Relaxed crystal structures

RbOsF6 (R-3), relaxed in r2SCAN:
{"group": "R-3", "cell": {"a": 7.599, "c": 7.618}, "sites": [["Os", "3a", 0, 0, 0], ["Rb", "3b", 0, 0, 0.5], ["F", "18f", 0.1653, 0.2229, 0.1468]]}

RbMoF4 (P4/mbm), relaxed in r2SCAN:
{"group": "P4/mbm", "cell": {"a": 5.54, "c": 6.717}, "sites": [["Mo", "2a", 0, 0, 0], ["Rb", "2c", 0, 0.5, 0.5], ["F", "4e", 0, 0, 0.302], ["F", "4g", 0.3278, 0.8278, 0]]}

RbWF4 (P4/mbm), relaxed in r2SCAN:
{"group": "P4/mbm", "cell": {"a": 5.548, "c": 6.741}, "sites": [["W", "2a", 0, 0, 0], ["Rb", "2c", 0, 0.5, 0.5], ["F", "4e", 0, 0, 0.3028], ["F", "4g", 0.329, 0.829, 0]]}

RbReF5 (C2/m), relaxed in r2SCAN:
{"group": "C2/m", "cell": {"a": 9.088, "b": 4.007, "c": 6.637, "beta": 112.91}, "sites": [["Re", "2a", 0, 0, 0], ["Rb", "2d", 0, 0.5, 0.5], ["F", "2b", 0, 0.5, 0], ["F", "4i", 0.161, 0, 0.297], ["F", "4i", 0.1449, 0, 0.8494]]}
